Relaxed structures from a DFT study of the aqueous equilibrium [PbCl2(H2O)] + H2O ⇌ [PbCl2(OH)(H2O)]⁻ + H⁺

They can include metastable forms and fragments. Learned potentials proposed many of the starting structures.

A dissolved species (2 Cl, 4 H, 2 O and 1 Pb atoms, singlet), relaxed in B3LYP-D4 in a continuum of water:
9
pbc="F F F"
Pb -0.637 0.328 -0.482
Cl 0.424 -2.122 -0.264
Cl 0.972 1.458 1.335
O -2.049 -0.282 1.689
O 1.423 0.936 -2.052
H 2.241 0.998 -1.532
H -2.511 -1.127 1.565
H 1.601 0.245 -2.711
H -1.465 -0.432 2.451

A dissolved species (2 Cl, 2 H, 1 O and 1 Pb atoms, singlet), relaxed in B3LYP-D4 in a continuum of water:
6
pbc="F F F"
Pb -0.164 -1.315 0.718
Cl 0.597 -2.026 -1.73
Cl -2.595 -0.556 -0.042
O 0.537 1.043 0.113
H 1.496 1.164 0.226
H 0.129 1.69 0.714

A dissolved species (2 Cl and 1 Pb atoms, singlet), relaxed in B3LYP-D4 in a continuum of water:
3
pbc="F F F"
Pb -0.773 -0.904 0.094
Cl 1.554 -0.412 1.221
Cl -0.781 1.317 -1.315

A dissolved species (2 Cl, 6 H, 3 O and 1 Pb atoms, singlet), relaxed in B3LYP-D4 in a continuum of water:
12
pbc="F F F"
Pb -0.184 1.122 -0.76
Cl -0.104 -1.781 -1.407
Cl 0.835 2.928 1.062
O -2.754 -0.115 -0.659
O 2.292 0.422 -0.91
O -0.237 -0.258 1.366
H -3.056 -0.237 0.255
H -2.291 -0.947 -0.878
H 2.789 0.617 -0.098
H 2.265 -0.55 -0.969
H 0.495 -0.045 1.968
H -0.051 -1.155 1.028

A dissolved species (2 Cl, 4 H, 2 O and 1 Pb atoms, singlet), relaxed in B3LYP-D4 in a continuum of water:
9
pbc="F F F"
Pb -0.667 0.147 0.026
Cl 0.685 -0.508 -2.19
Cl 1.414 -0.147 1.683
O 0.363 2.584 -0.277
O -0.86 -2.466 0.519
H -0.226 3.133 -0.821
H 0.012 -2.823 0.756
H -1.119 -2.96 -0.276
H 0.398 3.038 0.581

A dissolved species with 12 outer waters (2 Cl, 28 H, 14 O and 1 Pb atoms, singlet), relaxed in B3LYP-D4 in a continuum of water:
45
pbc="F F F"
Pb 0.97 -0.431 0.239
Cl -0.186 -2.83 0.758
Cl 2.511 -0.527 2.483
O -1.11 0.629 1.46
O 2.734 -1.791 -1.156
H 3.453 -1.127 -1.305
H -1.52 0.14 2.221
H 2.224 -1.836 -2.001
H -0.79 1.504 1.796
O -2.269 -0.813 3.431
H -2.921 -1.39 2.954
H -2.802 -0.271 4.031
O 1.565 3.114 -0.143
H 1.754 3.992 -0.512
H 1.116 2.631 -0.856
O 4.698 0.121 -1.354
H 4.412 0.764 -0.658
H 4.681 0.623 -2.183
O 0.017 3.001 2.163
H -0.575 3.766 2.204
H 0.554 3.134 1.348
O -3.962 -2.435 2.044
H -4.217 -2.041 1.167
H -4.801 -2.607 2.498
O 1.043 -1.874 -3.343
H 0.149 -1.816 -2.927
H 1.116 -1.081 -3.894
O -3.851 -3.163 -2.348
H -2.952 -2.754 -2.356
H -4.221 -2.973 -3.223
O 3.851 1.777 0.676
H 3.531 1.134 1.343
H 3.042 2.257 0.38
O -2.471 0.39 -0.875
H -2.005 0.573 -0.019
H -2.593 1.249 -1.306
O 5.642 3.609 1.741
H 5.019 2.948 1.358
H 6.375 3.65 1.109
O -4.6 -1.336 -0.359
H -3.906 -0.661 -0.534
H -4.451 -2.012 -1.06
O -1.408 -1.89 -2.044
H -1.738 -1.016 -1.725
H -1.108 -2.331 -1.221

A dissolved species with 12 outer waters (2 Cl, 26 H, 13 O and 1 Pb atoms, singlet), relaxed in B3LYP-D4 in a continuum of water:
42
pbc="F F F"
Pb 1.768 -3.432 0.095
Cl 1.995 -3.559 -2.58
Cl -0.961 -3.578 0.021
O 1.704 -1.004 -0.05
H 2.559 -0.626 0.316
H 0.992 -0.607 0.536
O -0.102 0.192 1.492
H -0.591 -0.484 2.013
H -0.759 0.543 0.833
O 4.234 1.659 -1.432
H 3.332 1.446 -1.778
H 4.249 2.624 -1.342
O -4.149 -0.817 2.584
H -3.242 -1.2 2.638
H -4.361 -0.542 3.489
O -0.109 2.788 -1.549
H 0.218 3.381 -0.856
H -0.799 2.23 -1.107
O -4.258 1.263 0.804
H -4.251 0.512 1.451
H -5.008 1.082 0.218
O -1.822 1.023 -0.413
H -2.728 1.135 -0.032
H -1.862 0.228 -1.007
O 1.709 0.828 -2.176
H 1.076 1.552 -1.939
H 1.652 0.185 -1.432
O -1.829 -1.185 -2.002
H -1.078 -1.12 -2.644
H -1.579 -1.92 -1.41
O -1.575 -1.85 2.633
H -1.418 -2.491 1.906
H -1.302 -2.308 3.444
O 3.846 0.25 0.934
H 4.06 0.816 0.155
H 3.294 0.816 1.523
O 2.02 1.591 2.538
H 1.909 2.538 2.365
H 1.199 1.166 2.193
O 0.324 -1.016 -3.71
H 0.827 -0.288 -3.271
H 0.816 -1.82 -3.45

A dissolved species with 12 outer waters (2 Cl, 30 H, 15 O and 1 Pb atoms, singlet), relaxed in B3LYP-D4 in a continuum of water:
48
pbc="F F F"
Pb -0.372 -0.643 -0.56
Cl -1.155 1.442 -2.44
Cl 1.031 -2.022 -2.4
O 1.086 -2.083 1.243
O -2.028 -2.816 -0.154
O 1.625 0.958 0.02
H 0.819 -2.992 0.973
H 0.557 -1.83 2.037
H -2.708 -2.753 -0.872
H -2.448 -2.466 0.666
H 2.384 0.368 0.267
H 1.256 1.286 0.876
O -4.049 0.22 -1.819
H -4.073 0.378 -0.847
H -3.198 0.62 -2.099
O 0.225 -4.358 -0.095
H -0.667 -3.935 -0.116
H 0.653 -3.999 -0.894
O 3.471 -0.919 0.696
H 2.7 -1.461 0.992
H 3.985 -0.742 1.499
O -1.84 2.455 0.586
H -1.09 2.164 1.157
H -1.559 2.273 -0.334
O 2.565 2.846 -1.711
H 2.498 3.714 -1.286
H 2.186 2.207 -1.057
O -2.942 -1.527 2.108
H -3.618 -1.9 2.694
H -3.337 -0.696 1.729
O 0.198 1.568 2.259
H 0.453 2.141 2.997
H -0.053 0.697 2.658
O -3.868 0.718 0.919
H -4.614 1.175 1.335
H -3.135 1.393 0.854
O -3.776 -2.454 -2.197
H -4.649 -2.863 -2.101
H -3.93 -1.478 -2.084
O 5.152 2.09 -2.165
H 5.581 1.999 -1.301
H 4.224 2.374 -1.963
O -0.503 -0.934 3.148
H -1.425 -1.154 2.855
H -0.473 -1.115 4.099
O 6.379 3.971 -3.775
H 5.948 3.324 -3.166
H 6.534 4.756 -3.23

A dissolved species (2 Cl, 1 H, 1 O and 1 Pb atoms, charge -1, singlet), relaxed in B3LYP-D4 in a continuum of water:
5
pbc="F F F"
Pb -1.129 0.558 0.325
Cl 1.14 1.252 1.649
Cl -0.163 1.331 -2.11
O -0.409 -1.56 0.087
H 0.561 -1.58 0.049

A dissolved species (2 Cl, 1 H, 1 O and 1 Pb atoms, charge -1, singlet), relaxed in B3LYP-D4 in a continuum of water:
5
pbc="F F F"
Pb 0.655 0.115 -0.932
Cl -2.008 0.63 -1.306
Cl 0.359 -2.548 -0.521
O 0.532 0.425 1.299
H 0.462 1.379 1.461

A dissolved species (2 Cl, 1 H, 1 O and 1 Pb atoms, charge -1, singlet), relaxed in B3LYP-D4 in a continuum of water:
5
pbc="F F F"
Pb 0.611 -0.25 -0.926
Cl -1.956 0.539 -1.455
Cl -0.082 -2.601 0.228
O 0.619 0.683 1.128
H 0.808 1.629 1.025

A dissolved species with 12 outer waters (2 Cl, 25 H, 13 O and 1 Pb atoms, charge -1, singlet), relaxed in B3LYP-D4 in a continuum of water:
41
pbc="F F F"
Pb -2.955 -0.95 0.33
Cl -2.229 1.434 1.77
Cl -3.428 0.398 -2.001
O -0.803 -1.313 -0.33
H -0.184 -1.253 0.425
O -0.971 4.09 -4.341
H -0.887 3.386 -3.652
H -0.28 3.884 -4.987
O 2.581 -0.131 -0.189
H 1.972 -0.141 -0.969
H 2.122 -0.682 0.488
O -0.17 3.146 0.048
H 0.735 2.867 0.326
H -0.779 2.632 0.619
O 0.31 -4.165 1.72
H 1.015 -4.83 1.725
H -0.053 -4.18 0.801
O -0.797 -3.857 -0.8
H -0.215 -4.073 -1.545
H -0.731 -2.847 -0.673
O 2.346 2.319 0.851
H 3.087 2.866 0.548
H 2.485 1.416 0.441
O 0.718 -0.251 -2.225
H 0.311 0.629 -2.383
H 0.094 -0.673 -1.564
O -3.428 -3.202 -1.279
H -3.507 -2.876 -2.189
H -2.516 -3.578 -1.222
O -0.756 2.143 -2.409
H -1.602 1.666 -2.275
H -0.538 2.529 -1.52
O 1.234 -1.534 1.768
H 0.787 -1.015 2.48
H 0.935 -2.469 1.846
O 0.054 0.128 3.595
H 0.743 0.836 3.63
H -0.674 0.524 3.072
O 2.042 2.04 3.563
H 2.185 2.19 2.595
H 1.748 2.896 3.909

A dissolved species with 12 outer waters (2 Cl, 27 H, 14 O and 1 Pb atoms, charge -1, singlet), relaxed in B3LYP-D4 in a continuum of water:
44
pbc="F F F"
Pb -2.163 0.222 -0.926
Cl -3.162 2.055 0.953
Cl -2.028 2.198 -3.147
O -0.028 0.795 -0.423
O -1.794 -1.548 0.959
H 0.316 1.469 -1.041
H -1.391 -1.163 1.777
H -1.115 -2.196 0.649
O 2.088 -0.032 -3.167
H 2.877 -0.294 -3.664
H 2.144 -0.485 -2.286
O 0.89 1.339 1.974
H 0.535 1.161 1.048
H 0.459 2.181 2.237
O -2.931 0.821 3.908
H -3.111 1.163 3.006
H -3.677 0.232 4.102
O -0.616 -0.531 3.23
H -1.414 -0.084 3.596
H -0.06 0.19 2.83
O -0.679 -1.335 -6.698
H -0.602 -0.988 -5.775
H -0.396 -0.6 -7.261
O -0.497 -0.487 -4.091
H -0.961 0.354 -3.898
H 0.432 -0.339 -3.8
O 1.097 2.524 -2.536
H 0.176 2.502 -2.868
H 1.499 1.686 -2.854
O 2.881 -0.677 1.851
H 2.317 0.111 1.993
H 2.38 -1.402 2.285
O 1.752 -1.112 -0.705
H 2.319 -0.987 0.089
H 1.037 -0.408 -0.59
O 0.308 -3.232 0.324
H 0.626 -3.197 1.252
H 0.849 -2.541 -0.13
O -0.735 3.567 2.473
H -1.501 3.164 2.014
H -1.018 3.638 3.398
O 1.134 -2.617 2.952
H 0.44 -1.97 3.22
H 1.323 -3.149 3.739
